Relaxed point defects in Pr2N (R-3m)

Each is one defect in a periodic cell, named by the atoms that it adds and removes. Nearby atoms may have rearranged, and its site needn't be the most stable one. Unless it was free, the lattice is the bulk crystal's, which may come from another functional.

One N vacancy (N15Pr32, net moment 9.8 μB), relaxed in r2SCAN+rVV10:
47
Lattice="7.3653 -4.2524 -6.3771 0 8.5047 -6.3771 7.3653 4.2524 6.3771" pbc="T T T"
Pr 7.365 -2.029 -7.792
Pr 5.526 1.063 -7.767
Pr 9.204 1.063 -7.767
Pr 3.684 4.254 -7.767
Pr 7.365 4.252 -7.783
Pr 11.047 4.254 -7.767
Pr 1.925 7.393 -7.792
Pr 5.523 7.439 -7.767
Pr 9.208 7.439 -7.767
Pr 12.805 7.393 -7.792
N 5.508 -1.036 -6.377
N 3.683 2.126 -6.377
N 7.365 2.151 -6.373
N 1.857 5.288 -6.377
N 5.545 5.303 -6.373
N 9.185 5.303 -6.373
Pr 7.365 -0.003 -4.981
Pr 5.518 3.186 -4.985
Pr 9.212 3.186 -4.985
Pr 3.68 6.38 -4.981
Pr 7.365 6.385 -4.985
Pr 11.05 6.38 -4.981
Pr 3.68 2.125 -1.396
Pr 7.365 2.12 -1.392
Pr 11.05 2.125 -1.396
Pr 5.518 5.319 -1.392
Pr 9.212 5.319 -1.392
Pr 7.365 8.507 -1.396
N 3.714 0 0
N 7.365 0 0
N 11.017 0 0
N 1.857 3.216 0
N 5.545 3.202 -0.004
N 9.185 3.202 -0.004
N 3.683 6.379 0
N 7.365 6.354 -0.004
N 5.508 9.541 0
Pr 1.925 1.112 1.415
Pr 5.523 1.065 1.39
Pr 9.208 1.065 1.39
Pr 12.805 1.112 1.415
Pr 3.684 4.25 1.39
Pr 7.365 4.252 1.406
Pr 11.047 4.25 1.39
Pr 5.526 7.442 1.39
Pr 9.204 7.442 1.39
Pr 7.365 10.534 1.415
